Relaxed surfaces of MnP4O11 (P21/c)

Miller indices refer to the conventional cell with roughly a = 8.3 Å, b = 12.5 Å, c = 11.4 Å, beta = 131.3°. A slab's termination, or an adsorbate's site, needn't be the most stable one. Unless it was free, the lattice is the bulk crystal's, which may come from another functional.

A (10-2) slab with OH added as an adsorbate (1 H, 8 Mn, 89 O and 32 P atoms, net moment 1 μB), relaxed in r2SCAN+U with the first 44 atoms held:
130
Lattice="12.4443 0 0 0 12.5006 0 0 0 25.2951" pbc="T T F"
O 10.377 7.281 6.439
O 4.162 11.471 6.44
O 0.037 2.587 6.459
O 6.268 3.656 6.466
Mn 12.329 0.634 6.555
Mn 6.106 5.608 6.556
O 1.239 7.602 6.894
O 7.452 11.148 6.906
O 4.351 6.382 7.035
O 10.572 12.367 7.04
O 6.02 1.133 7.088
O 12.243 5.111 7.07
O 9.142 9.306 7.235
O 2.925 9.446 7.229
P 6.034 2.535 7.437
P 12.254 3.711 7.427
O 7.466 6.611 7.557
P 10.134 8.112 7.59
P 3.917 10.639 7.59
O 1.246 12.136 7.556
P 1.987 8.354 7.87
P 8.206 10.398 7.88
O 8.868 1.183 8.24
O 4.657 3.004 8.211
O 10.88 3.248 8.208
O 2.648 5.067 8.235
O 11.321 8.865 8.268
O 5.101 9.885 8.272
P 10.012 0.046 8.42
O 2.894 1.29 8.351
O 9.117 4.96 8.352
P 3.79 6.204 8.415
O 7.091 2.848 8.668
O 0.869 3.401 8.657
P 8.294 6.303 8.766
O 2.974 7.506 8.812
O 9.195 11.246 8.818
P 2.074 12.446 8.766
O 9.442 7.405 8.858
O 3.222 11.344 8.857
O 1.21 9.175 8.966
O 7.432 9.578 8.979
P 3.852 2.151 9.248
P 10.078 4.1 9.247
P 8.12 1.94 9.402
P 1.898 4.312 9.39
O 10.904 0.433 9.531
O 4.685 5.817 9.523
P 12.193 8.936 9.63
P 5.968 9.832 9.646
O 9.16 3.016 9.949
O 2.93 3.235 9.944
O 1.45 0.144 10.081
O 7.666 6.107 10.08
O 4.639 1.419 10.229
O 10.873 4.847 10.202
O 12.161 7.64 10.333
O 5.626 8.573 10.331
O 11.854 10.205 10.291
O 5.935 11.139 10.334
O 7.64 1.099 10.49
O 1.437 5.182 10.461
Mn 5.845 6.586 11.169
Mn 12.091 12.139 11.18
Mn 5.926 0.374 11.647
Mn 12.167 5.897 11.572
O 5.819 4.769 12.324
O 10.402 11.362 12.347
O 12.088 1.385 12.42
O 4.138 7.237 12.395
O 12.355 3.954 12.514
O 10.277 6.378 12.509
O 0.985 11.089 12.536
O 7.173 7.558 12.565
O 4.137 12.356 12.73
O 6.105 2.254 12.811
O 2.689 9.255 12.841
O 8.884 9.4 12.807
P 12.036 2.667 13.152
P 5.741 3.618 13.245
O 0.855 6.757 13.178
O 7.14 11.963 13.187
P 3.663 8.142 13.433
P 9.917 10.471 13.388
P 7.968 8.319 13.513
P 1.744 10.337 13.52
O 10.56 2.871 13.807
O 8.617 5.023 13.83
O 8.875 1.117 13.902
O 4.254 3.509 13.884
P 9.76 6.136 13.861
P 3.512 0.041 14.049
O 2.381 1.159 13.958
O 10.93 9.542 14.126
O 2.354 5.018 14.157
O 4.71 9.028 14.179
P 8.012 12.351 14.314
P 1.615 6.403 14.391
O 8.953 7.448 14.385
O 2.679 11.199 14.439
O 0.452 2.574 14.521
O 0.932 9.473 14.536
O 9.135 11.201 14.538
O 6.54 3.963 14.626
O 2.849 7.441 14.582
O 7.172 9.161 14.562
P 9.765 2.03 14.87
P 3.436 4.22 15.028
O 10.712 5.78 14.968
P 7.927 4.421 15.149
P 1.633 1.827 15.218
O 4.339 0.315 15.268
P 12.005 9.892 15.337
O 8.702 3.069 15.407
P 5.809 8.688 15.363
O 2.595 3.027 15.629
O 7.426 0.063 15.676
O 0.917 6.39 15.722
O 5.836 7.278 15.68
O 11.972 11.299 15.669
O 10.489 1.351 15.915
O 4.132 4.984 16.033
Mn 5.699 11.76 16.223
O 1.373 0.96 16.337
O 7.966 5.283 16.311
Mn 11.567 6.858 16.314
O 11.831 8.779 16.324
O 5.611 9.8 16.351
H 9.434 6.295 17.156
O 10.212 6.812 17.441

A (10-2) slab with O added as an adsorbate (8 Mn, 89 O and 32 P atoms, net moment 2 μB), relaxed in r2SCAN+U with the first 44 atoms held:
129
Lattice="12.4443 0 0 0 12.5006 0 0 0 25.2951" pbc="T T F"
O 10.377 7.281 6.439
O 4.162 11.471 6.44
O 0.037 2.587 6.459
O 6.268 3.656 6.466
Mn 12.329 0.634 6.555
Mn 6.106 5.608 6.556
O 1.239 7.602 6.894
O 7.452 11.148 6.906
O 4.351 6.382 7.035
O 10.572 12.367 7.04
O 6.02 1.133 7.088
O 12.243 5.111 7.07
O 9.142 9.306 7.235
O 2.925 9.446 7.229
P 6.034 2.535 7.437
P 12.254 3.711 7.427
O 7.466 6.611 7.557
P 10.134 8.112 7.59
P 3.917 10.639 7.59
O 1.246 12.136 7.556
P 1.987 8.354 7.87
P 8.206 10.398 7.88
O 8.868 1.183 8.24
O 4.657 3.004 8.211
O 10.88 3.248 8.208
O 2.648 5.067 8.235
O 11.321 8.865 8.268
O 5.101 9.885 8.272
P 10.012 0.046 8.42
O 2.894 1.29 8.351
O 9.117 4.96 8.352
P 3.79 6.204 8.415
O 7.091 2.848 8.668
O 0.869 3.401 8.657
P 8.294 6.303 8.766
O 2.974 7.506 8.812
O 9.195 11.246 8.818
P 2.074 12.446 8.766
O 9.442 7.405 8.858
O 3.222 11.344 8.857
O 1.21 9.175 8.966
O 7.432 9.578 8.979
P 3.852 2.151 9.248
P 10.078 4.1 9.247
P 8.12 1.937 9.401
P 1.897 4.315 9.391
O 10.909 0.436 9.526
O 4.685 5.818 9.525
P 12.193 8.933 9.633
P 5.968 9.824 9.643
O 9.16 3.014 9.948
O 2.93 3.236 9.945
O 1.451 0.139 10.083
O 7.668 6.109 10.082
O 4.632 1.405 10.221
O 10.857 4.86 10.208
O 12.159 7.637 10.337
O 5.629 8.56 10.319
O 11.857 10.2 10.3
O 5.932 11.124 10.341
O 7.65 1.076 10.475
O 1.435 5.192 10.455
Mn 5.854 6.595 11.18
Mn 12.086 12.149 11.165
Mn 5.926 0.36 11.625
Mn 12.159 5.899 11.593
O 4.126 7.295 12.348
O 10.317 11.448 12.257
O 12.092 1.362 12.447
O 12.368 3.93 12.435
O 5.868 4.85 12.43
O 6.142 2.289 12.582
O 7.182 7.597 12.573
O 0.904 11.092 12.592
O 10.368 6.416 12.694
O 4.138 12.311 12.72
O 2.628 9.263 12.842
O 8.843 9.476 12.793
P 12.054 2.673 13.129
P 5.822 3.589 13.197
O 0.887 6.682 13.219
O 7.12 12.045 13.234
P 9.883 10.562 13.326
P 3.651 8.174 13.407
P 7.946 8.389 13.52
P 1.702 10.341 13.546
O 10.596 2.91 13.806
O 2.395 1.161 13.918
O 4.361 3.391 13.876
P 3.51 0.028 14.032
O 8.826 1.234 13.957
O 8.653 5.103 13.969
P 9.766 6.236 14.021
O 10.949 9.649 14.005
O 2.536 4.993 14.056
O 4.679 9.088 14.143
P 8.009 12.431 14.348
P 1.722 6.317 14.377
O 8.929 7.564 14.433
O 2.652 11.204 14.444
O 0.511 2.638 14.475
O 7.129 9.246 14.541
O 9.16 11.292 14.512
O 6.704 3.717 14.553
O 2.883 7.437 14.564
O 0.907 9.47 14.579
P 9.822 2.074 14.894
P 3.554 4.167 14.984
O 4.335 0.314 15.249
P 1.662 1.85 15.176
P 7.934 4.397 15.228
O 10.646 5.954 15.212
P 5.771 8.75 15.337
P 11.929 9.798 15.309
O 8.884 3.159 15.548
O 2.652 3.023 15.596
O 5.807 7.337 15.637
O 7.448 0.093 15.729
O 1.116 6.178 15.745
O 10.588 1.305 15.845
O 11.871 11.111 15.907
O 4.274 4.922 15.978
O 11.66 8.534 16.091
Mn 5.703 11.807 16.244
O 1.363 0.972 16.278
O 5.558 9.849 16.336
O 7.739 5.224 16.389
Mn 11.853 6.708 16.474
O 12.091 6.145 17.943

A (10-2) slab with O added as an adsorbate (8 Mn, 89 O and 32 P atoms, net moment 2 μB), relaxed in r2SCAN+U with the first 44 atoms held:
129
Lattice="12.4443 0 0 0 12.5006 0 0 0 25.2951" pbc="T T F"
O 10.377 7.281 6.439
O 4.162 11.471 6.44
O 0.037 2.587 6.459
O 6.268 3.656 6.466
Mn 12.329 0.634 6.555
Mn 6.106 5.608 6.556
O 1.239 7.602 6.894
O 7.452 11.148 6.906
O 4.351 6.382 7.035
O 10.572 12.367 7.04
O 6.02 1.133 7.088
O 12.243 5.111 7.07
O 9.142 9.306 7.235
O 2.925 9.446 7.229
P 6.034 2.535 7.437
P 12.254 3.711 7.427
O 7.466 6.611 7.557
P 10.134 8.112 7.59
P 3.917 10.639 7.59
O 1.246 12.136 7.556
P 1.987 8.354 7.87
P 8.206 10.398 7.88
O 8.868 1.183 8.24
O 4.657 3.004 8.211
O 10.88 3.248 8.208
O 2.648 5.067 8.235
O 11.321 8.865 8.268
O 5.101 9.885 8.272
P 10.012 0.046 8.42
O 2.894 1.29 8.351
O 9.117 4.96 8.352
P 3.79 6.204 8.415
O 7.091 2.848 8.668
O 0.869 3.401 8.657
P 8.294 6.303 8.766
O 2.974 7.506 8.812
O 9.195 11.246 8.818
P 2.074 12.446 8.766
O 9.442 7.405 8.858
O 3.222 11.344 8.857
O 1.21 9.175 8.966
O 7.432 9.578 8.979
P 3.852 2.151 9.248
P 10.078 4.1 9.247
P 8.12 1.936 9.401
P 1.897 4.315 9.392
O 10.909 0.437 9.526
O 4.684 5.819 9.525
P 12.193 8.934 9.632
P 5.968 9.822 9.643
O 9.16 3.015 9.948
O 2.93 3.236 9.945
O 1.452 0.137 10.084
O 7.667 6.109 10.082
O 4.633 1.405 10.22
O 10.859 4.855 10.211
O 12.158 7.637 10.336
O 5.63 8.557 10.317
O 11.857 10.201 10.299
O 5.932 11.122 10.342
O 7.65 1.076 10.475
O 1.432 5.189 10.457
Mn 5.851 6.596 11.183
Mn 12.084 12.149 11.168
Mn 5.922 0.356 11.622
Mn 12.155 5.903 11.594
O 10.319 11.445 12.269
O 12.083 1.389 12.414
O 5.854 4.844 12.428
O 4.122 7.303 12.356
O 12.373 3.955 12.477
O 6.131 2.283 12.583
O 7.18 7.597 12.577
O 0.89 11.092 12.611
O 10.354 6.418 12.685
O 4.123 12.315 12.705
O 8.846 9.473 12.809
O 2.614 9.262 12.861
P 12.042 2.68 13.131
P 5.809 3.583 13.196
O 0.882 6.698 13.218
O 7.112 12.037 13.231
P 9.881 10.564 13.341
P 3.644 8.175 13.419
P 7.943 8.385 13.528
P 1.693 10.345 13.564
O 10.576 2.907 13.794
O 2.382 1.163 13.909
O 4.347 3.384 13.873
P 3.504 0.036 14.021
O 8.804 1.237 13.951
O 2.523 4.991 14.041
O 8.636 5.097 13.954
P 9.755 6.226 14.011
O 10.951 9.661 14.026
O 4.671 9.088 14.157
P 7.996 12.43 14.347
P 1.714 6.316 14.373
O 8.925 7.553 14.438
O 2.653 11.212 14.447
O 0.474 2.603 14.49
O 7.126 9.24 14.55
O 9.152 11.298 14.52
O 6.688 3.715 14.554
O 2.878 7.43 14.574
O 0.905 9.488 14.611
P 9.806 2.072 14.886
P 3.535 4.162 14.975
O 4.337 0.331 15.23
P 1.649 1.837 15.175
P 7.922 4.397 15.219
O 10.634 5.923 15.198
P 5.766 8.753 15.349
P 11.919 9.785 15.342
O 8.874 3.162 15.544
O 2.625 3.024 15.587
O 7.432 0.095 15.725
O 1.107 6.161 15.738
O 5.799 7.342 15.658
O 10.57 1.3 15.834
O 4.253 4.92 15.968
O 11.843 11.078 15.98
O 11.656 8.498 16.086
Mn 5.685 11.816 16.243
O 1.373 0.952 16.277
O 5.557 9.858 16.341
O 7.733 5.231 16.377
Mn 11.84 6.668 16.462
O 12.069 6.079 17.922

A (10-2) slab with O2H added as an adsorbate (1 H, 8 Mn, 90 O and 32 P atoms, net moment 1 μB), relaxed in r2SCAN+U with the first 44 atoms held:
131
Lattice="12.4443 0 0 0 12.5006 0 0 0 25.2951" pbc="T T F"
O 10.377 7.281 6.439
O 4.162 11.471 6.44
O 0.037 2.587 6.459
O 6.268 3.656 6.466
Mn 12.329 0.634 6.555
Mn 6.106 5.608 6.556
O 1.239 7.602 6.894
O 7.452 11.148 6.906
O 4.351 6.382 7.035
O 10.572 12.367 7.04
O 6.02 1.133 7.088
O 12.243 5.111 7.07
O 9.142 9.306 7.235
O 2.925 9.446 7.229
P 6.034 2.535 7.437
P 12.254 3.711 7.427
O 7.466 6.611 7.557
P 10.134 8.112 7.59
P 3.917 10.639 7.59
O 1.246 12.136 7.556
P 1.987 8.354 7.87
P 8.206 10.398 7.88
O 8.868 1.183 8.24
O 4.657 3.004 8.211
O 10.88 3.248 8.208
O 2.648 5.067 8.235
O 11.321 8.865 8.268
O 5.101 9.885 8.272
P 10.012 0.046 8.42
O 2.894 1.29 8.351
O 9.117 4.96 8.352
P 3.79 6.204 8.415
O 7.091 2.848 8.668
O 0.869 3.401 8.657
P 8.294 6.303 8.766
O 2.974 7.506 8.812
O 9.195 11.246 8.818
P 2.074 12.446 8.766
O 9.442 7.405 8.858
O 3.222 11.344 8.857
O 1.21 9.175 8.966
O 7.432 9.578 8.979
P 3.852 2.151 9.248
P 10.078 4.1 9.247
P 8.121 1.935 9.399
P 1.895 4.315 9.393
O 10.908 0.435 9.528
O 4.686 5.815 9.522
P 12.193 8.934 9.636
P 5.968 9.82 9.639
O 9.158 3.015 9.947
O 2.932 3.237 9.946
O 1.448 0.141 10.081
O 7.672 6.111 10.085
O 4.629 1.394 10.214
O 10.86 4.851 10.214
O 12.159 7.637 10.341
O 5.629 8.554 10.306
O 11.86 10.201 10.304
O 5.929 11.117 10.344
O 7.66 1.061 10.466
O 1.422 5.178 10.464
Mn 5.857 6.607 11.167
Mn 12.078 12.16 11.182
Mn 5.935 0.349 11.607
Mn 12.145 5.9 11.617
O 4.101 7.313 12.28
O 10.337 11.434 12.307
O 6.142 2.317 12.445
O 5.846 4.881 12.429
O 12.063 1.399 12.458
O 12.344 3.964 12.553
O 7.106 7.653 12.611
O 0.95 11.148 12.581
O 10.34 6.428 12.703
O 4.144 12.355 12.727
O 2.621 9.278 12.816
O 8.835 9.479 12.837
P 5.811 3.578 13.123
P 12.028 2.678 13.196
O 0.886 6.706 13.247
O 7.117 12.074 13.229
P 3.664 8.194 13.352
P 9.871 10.566 13.378
P 1.719 10.365 13.533
P 7.911 8.408 13.556
O 4.351 3.338 13.795
O 10.577 2.894 13.892
O 8.588 5.091 13.906
P 3.518 0.036 14.043
O 2.38 1.148 13.96
O 8.785 1.256 14.03
O 2.584 5.008 13.962
P 9.715 6.213 14.016
O 4.721 9.107 14.041
O 10.91 9.655 14.106
P 1.781 6.318 14.357
O 8.874 7.542 14.442
O 2.693 11.197 14.446
P 7.965 12.434 14.38
O 0.476 2.584 14.548
O 6.695 3.632 14.479
O 2.932 7.452 14.527
O 9.13 11.311 14.543
O 7.131 9.277 14.596
O 0.903 9.51 14.558
P 3.587 4.169 14.893
P 9.762 2.098 14.978
P 1.683 1.864 15.222
P 7.857 4.41 15.168
O 10.544 5.909 15.227
O 4.345 0.356 15.255
P 5.706 8.979 15.348
P 11.97 9.991 15.325
O 2.661 3.079 15.556
O 8.835 3.227 15.586
O 11.987 11.4 15.648
O 1.22 6.154 15.738
O 7.389 0.068 15.751
O 4.354 4.94 15.841
O 10.468 1.358 15.996
O 5.645 7.673 15.962
O 5.458 10.249 16.112
Mn 11.906 6.932 16.207
O 7.575 5.288 16.276
O 11.743 8.886 16.316
O 1.459 1.042 16.383
Mn 5.566 12.11 16.515
O 5.587 0.956 17.768
H 7.313 0.281 18.203
O 6.405 12.464 18.374

A (10-2) slab with O2H added as an adsorbate (1 H, 8 Mn, 90 O and 32 P atoms, net moment 1 μB), relaxed in r2SCAN+U with the first 44 atoms held:
131
Lattice="12.4443 0 0 0 12.5006 0 0 0 25.2951" pbc="T T F"
O 10.377 7.281 6.439
O 4.162 11.471 6.44
O 0.037 2.587 6.459
O 6.268 3.656 6.466
Mn 12.329 0.634 6.555
Mn 6.106 5.608 6.556
O 1.239 7.602 6.894
O 7.452 11.148 6.906
O 4.351 6.382 7.035
O 10.572 12.367 7.04
O 6.02 1.133 7.088
O 12.243 5.111 7.07
O 9.142 9.306 7.235
O 2.925 9.446 7.229
P 6.034 2.535 7.437
P 12.254 3.711 7.427
O 7.466 6.611 7.557
P 10.134 8.112 7.59
P 3.917 10.639 7.59
O 1.246 12.136 7.556
P 1.987 8.354 7.87
P 8.206 10.398 7.88
O 8.868 1.183 8.24
O 4.657 3.004 8.211
O 10.88 3.248 8.208
O 2.648 5.067 8.235
O 11.321 8.865 8.268
O 5.101 9.885 8.272
P 10.012 0.046 8.42
O 2.894 1.29 8.351
O 9.117 4.96 8.352
P 3.79 6.204 8.415
O 7.091 2.848 8.668
O 0.869 3.401 8.657
P 8.294 6.303 8.766
O 2.974 7.506 8.812
O 9.195 11.246 8.818
P 2.074 12.446 8.766
O 9.442 7.405 8.858
O 3.222 11.344 8.857
O 1.21 9.175 8.966
O 7.432 9.578 8.979
P 3.852 2.151 9.248
P 10.078 4.1 9.247
P 8.12 1.937 9.401
P 1.897 4.315 9.391
O 10.907 0.434 9.529
O 4.684 5.816 9.525
P 12.193 8.932 9.632
P 5.967 9.821 9.643
O 9.159 3.015 9.948
O 2.93 3.236 9.945
O 1.452 0.141 10.083
O 7.666 6.106 10.081
O 4.637 1.411 10.224
O 10.867 4.85 10.207
O 12.163 7.634 10.333
O 5.623 8.555 10.313
O 11.853 10.197 10.299
O 5.932 11.12 10.345
O 7.645 1.084 10.481
O 1.435 5.187 10.459
Mn 5.849 6.591 11.174
Mn 12.093 12.139 11.175
Mn 5.92 0.356 11.627
Mn 12.163 5.904 11.595
O 10.358 11.426 12.305
O 12.111 1.382 12.422
O 5.844 4.814 12.397
O 4.137 7.257 12.381
O 12.378 3.951 12.486
O 10.293 6.389 12.577
O 7.164 7.607 12.555
O 0.955 11.078 12.559
O 6.127 2.263 12.666
O 4.121 12.343 12.717
O 8.861 9.458 12.793
O 2.66 9.244 12.854
P 12.057 2.673 13.137
P 5.775 3.586 13.211
O 0.862 6.708 13.234
O 7.118 12.017 13.22
P 3.657 8.144 13.431
P 9.902 10.531 13.357
P 7.953 8.373 13.504
P 1.721 10.327 13.538
O 10.58 2.885 13.788
O 2.369 1.149 13.948
O 8.833 1.196 13.934
O 4.307 3.416 13.872
O 8.583 5.076 13.88
P 9.749 6.185 13.926
P 3.501 0.031 14.037
O 2.463 4.994 14.09
O 10.932 9.606 14.066
O 4.698 9.042 14.175
P 8.005 12.401 14.336
P 1.673 6.34 14.41
O 8.925 7.511 14.393
O 2.67 11.193 14.442
O 0.471 2.6 14.51
O 7.15 9.223 14.543
O 9.144 11.263 14.524
O 6.614 3.79 14.599
O 2.874 7.424 14.587
O 0.915 9.469 14.563
P 9.804 2.055 14.872
P 3.499 4.178 14.993
O 10.629 5.845 15.079
O 4.333 0.32 15.25
P 1.64 1.834 15.207
P 7.925 4.393 15.158
P 11.965 9.89 15.331
P 5.803 8.731 15.355
O 8.829 3.142 15.486
O 2.621 3.022 15.613
O 7.437 0.091 15.71
O 5.864 7.325 15.69
O 11.954 11.287 15.705
O 1.051 6.242 15.767
O 10.542 1.331 15.876
O 4.224 4.934 15.985
Mn 5.698 11.796 16.226
O 1.365 0.98 16.333
O 7.805 5.227 16.342
O 11.724 8.75 16.265
O 5.588 9.838 16.344
Mn 11.713 6.788 16.458
H 8.684 6.25 17.222
O 9.175 6.987 17.704
O 10.437 6.547 17.845

A (10-2) slab with O2H added as an adsorbate (1 H, 8 Mn, 90 O and 32 P atoms, net moment 1 μB), relaxed in r2SCAN+U with the first 44 atoms held:
131
Lattice="12.4443 0 0 0 12.5006 0 0 0 25.2951" pbc="T T F"
O 10.377 7.281 6.439
O 4.162 11.471 6.44
O 0.037 2.587 6.459
O 6.268 3.656 6.466
Mn 12.329 0.634 6.555
Mn 6.106 5.608 6.556
O 1.239 7.602 6.894
O 7.452 11.148 6.906
O 4.351 6.382 7.035
O 10.572 12.367 7.04
O 6.02 1.133 7.088
O 12.243 5.111 7.07
O 9.142 9.306 7.235
O 2.925 9.446 7.229
P 6.034 2.535 7.437
P 12.254 3.711 7.427
O 7.466 6.611 7.557
P 10.134 8.112 7.59
P 3.917 10.639 7.59
O 1.246 12.136 7.556
P 1.987 8.354 7.87
P 8.206 10.398 7.88
O 8.868 1.183 8.24
O 4.657 3.004 8.211
O 10.88 3.248 8.208
O 2.648 5.067 8.235
O 11.321 8.865 8.268
O 5.101 9.885 8.272
P 10.012 0.046 8.42
O 2.894 1.29 8.351
O 9.117 4.96 8.352
P 3.79 6.204 8.415
O 7.091 2.848 8.668
O 0.869 3.401 8.657
P 8.294 6.303 8.766
O 2.974 7.506 8.812
O 9.195 11.246 8.818
P 2.074 12.446 8.766
O 9.442 7.405 8.858
O 3.222 11.344 8.857
O 1.21 9.175 8.966
O 7.432 9.578 8.979
P 3.852 2.151 9.248
P 10.078 4.1 9.247
P 8.12 1.94 9.402
P 1.897 4.315 9.391
O 10.908 0.435 9.528
O 4.683 5.814 9.524
P 12.195 8.928 9.63
P 5.966 9.829 9.646
O 9.16 3.015 9.949
O 2.929 3.235 9.943
O 1.455 0.138 10.084
O 7.66 6.105 10.077
O 4.637 1.421 10.233
O 10.875 4.848 10.2
O 12.172 7.63 10.329
O 5.618 8.568 10.324
O 11.854 10.192 10.299
O 5.934 11.134 10.337
O 7.637 1.097 10.487
O 1.44 5.193 10.456
Mn 5.827 6.581 11.171
Mn 12.095 12.128 11.166
Mn 5.923 0.378 11.645
Mn 12.17 5.903 11.587
O 10.342 11.416 12.267
O 12.138 1.36 12.407
O 12.386 3.933 12.44
O 5.79 4.789 12.387
O 10.249 6.432 12.436
O 4.101 7.239 12.391
O 7.146 7.586 12.523
O 0.914 11.057 12.593
O 8.843 9.445 12.737
O 4.141 12.319 12.738
O 6.175 2.274 12.824
O 2.628 9.225 12.881
P 12.071 2.66 13.104
O 7.125 11.981 13.186
P 5.774 3.619 13.286
O 0.834 6.677 13.28
P 9.894 10.504 13.308
P 3.629 8.122 13.448
P 7.946 8.356 13.458
P 1.694 10.312 13.567
O 10.588 2.865 13.739
O 8.619 5.072 13.801
P 9.775 6.2 13.807
O 2.392 1.146 13.943
O 8.872 1.136 13.872
O 4.315 3.435 13.965
O 10.941 9.577 13.991
P 3.505 0.012 14.051
O 2.434 4.971 14.159
O 4.678 9.017 14.183
O 8.939 7.504 14.327
P 8.019 12.368 14.296
O 0.488 2.608 14.475
P 1.648 6.323 14.458
O 7.145 9.196 14.508
O 2.653 11.184 14.451
O 9.144 11.216 14.492
O 2.853 7.406 14.613
O 0.898 9.461 14.606
O 6.592 3.984 14.665
P 9.807 2.029 14.813
O 10.717 5.86 14.899
P 3.469 4.164 15.077
P 8 4.438 15.123
P 1.623 1.81 15.192
O 4.329 0.282 15.274
P 5.812 8.687 15.332
P 11.897 9.76 15.324
O 8.781 3.093 15.375
O 5.878 7.274 15.637
O 7.451 0.073 15.668
O 2.6 2.978 15.657
O 10.543 1.328 15.835
O 1.042 6.236 15.828
O 11.808 11.095 15.869
O 4.147 4.922 16.098
O 11.646 8.52 16.126
Mn 5.726 11.744 16.192
O 1.303 0.914 16.273
O 8.08 5.277 16.314
O 5.62 9.784 16.34
Mn 11.697 6.631 16.491
H 9.386 5.754 17.162
O 11.216 5.231 17.601
O 10.151 6.158 17.701

A (10-2) slab (8 Mn, 88 O and 32 P atoms), relaxed in r2SCAN+U with the first 44 atoms held:
128
Lattice="12.4443 0 0 0 12.5006 0 0 0 25.2951" pbc="T T F"
O 10.377 7.281 6.439
O 4.162 11.471 6.44
O 0.037 2.587 6.459
O 6.268 3.656 6.466
Mn 12.329 0.634 6.555
Mn 6.106 5.608 6.556
O 1.239 7.602 6.894
O 7.452 11.148 6.906
O 4.351 6.382 7.035
O 10.572 12.367 7.04
O 6.02 1.133 7.088
O 12.243 5.111 7.07
O 9.142 9.306 7.235
O 2.925 9.446 7.229
P 6.034 2.535 7.437
P 12.254 3.711 7.427
O 7.466 6.611 7.557
P 10.134 8.112 7.59
P 3.917 10.639 7.59
O 1.246 12.136 7.556
P 1.987 8.354 7.87
P 8.206 10.398 7.88
O 8.868 1.183 8.24
O 4.657 3.004 8.211
O 10.88 3.248 8.208
O 2.648 5.067 8.235
O 11.321 8.865 8.268
O 5.101 9.885 8.272
P 10.012 0.046 8.42
O 2.894 1.29 8.351
O 9.117 4.96 8.352
P 3.79 6.204 8.415
O 7.091 2.848 8.668
O 0.869 3.401 8.657
P 8.294 6.303 8.766
O 2.974 7.506 8.812
O 9.195 11.246 8.818
P 2.074 12.446 8.766
O 9.442 7.405 8.858
O 3.222 11.344 8.857
O 1.21 9.175 8.966
O 7.432 9.578 8.979
P 3.852 2.151 9.248
P 10.078 4.1 9.247
P 8.121 1.935 9.4
P 1.896 4.316 9.392
O 10.907 0.437 9.528
O 4.685 5.815 9.524
P 12.192 8.936 9.634
P 5.967 9.815 9.641
O 9.159 3.014 9.948
O 2.931 3.237 9.946
O 1.45 0.141 10.082
O 7.671 6.106 10.083
O 4.633 1.399 10.215
O 10.86 4.854 10.211
O 12.157 7.643 10.346
O 5.627 8.546 10.303
O 11.854 10.206 10.297
O 5.929 11.11 10.351
O 7.655 1.065 10.468
O 1.427 5.188 10.458
Mn 5.859 6.591 11.174
Mn 12.084 12.156 11.175
Mn 5.926 0.35 11.612
Mn 12.15 5.901 11.611
O 4.131 7.301 12.323
O 10.354 11.445 12.318
O 12.079 1.388 12.446
O 5.853 4.856 12.443
O 6.154 2.293 12.503
O 12.379 3.951 12.492
O 7.163 7.639 12.559
O 0.937 11.105 12.564
O 10.342 6.383 12.702
O 4.117 12.368 12.706
O 2.633 9.26 12.831
O 8.856 9.487 12.824
P 12.041 2.682 13.156
P 5.815 3.566 13.16
O 0.879 6.682 13.261
O 7.105 12.064 13.256
P 3.665 8.179 13.385
P 9.89 10.567 13.38
P 7.939 8.399 13.523
P 1.715 10.349 13.53
O 10.578 2.919 13.822
O 4.353 3.331 13.829
O 2.347 1.156 13.94
O 8.567 5.095 13.931
P 3.494 0.053 14.024
O 8.813 1.252 13.981
O 2.584 4.993 13.987
P 9.716 6.196 14.019
O 4.695 9.096 14.115
O 10.919 9.65 14.109
P 1.77 6.298 14.375
O 8.899 7.544 14.425
O 2.674 11.206 14.43
P 7.997 12.449 14.369
O 0.467 2.613 14.524
O 6.686 3.642 14.526
O 2.916 7.435 14.548
O 9.141 11.311 14.544
O 7.131 9.253 14.557
O 0.908 9.495 14.565
P 9.801 2.101 14.92
P 3.575 4.148 14.926
O 4.322 0.353 15.237
P 1.65 1.859 15.207
P 7.875 4.392 15.201
O 10.541 5.891 15.233
P 5.761 8.772 15.334
P 11.978 9.972 15.336
O 2.641 3.052 15.569
O 8.863 3.195 15.559
O 7.432 0.117 15.749
O 5.782 7.365 15.664
O 11.995 11.377 15.671
O 1.207 6.131 15.755
O 10.55 1.353 15.899
O 4.322 4.901 15.903
Mn 11.894 6.907 16.227
Mn 5.679 11.835 16.224
O 11.744 8.86 16.317
O 5.532 9.881 16.319
O 1.404 1.026 16.355
O 7.638 5.224 16.352
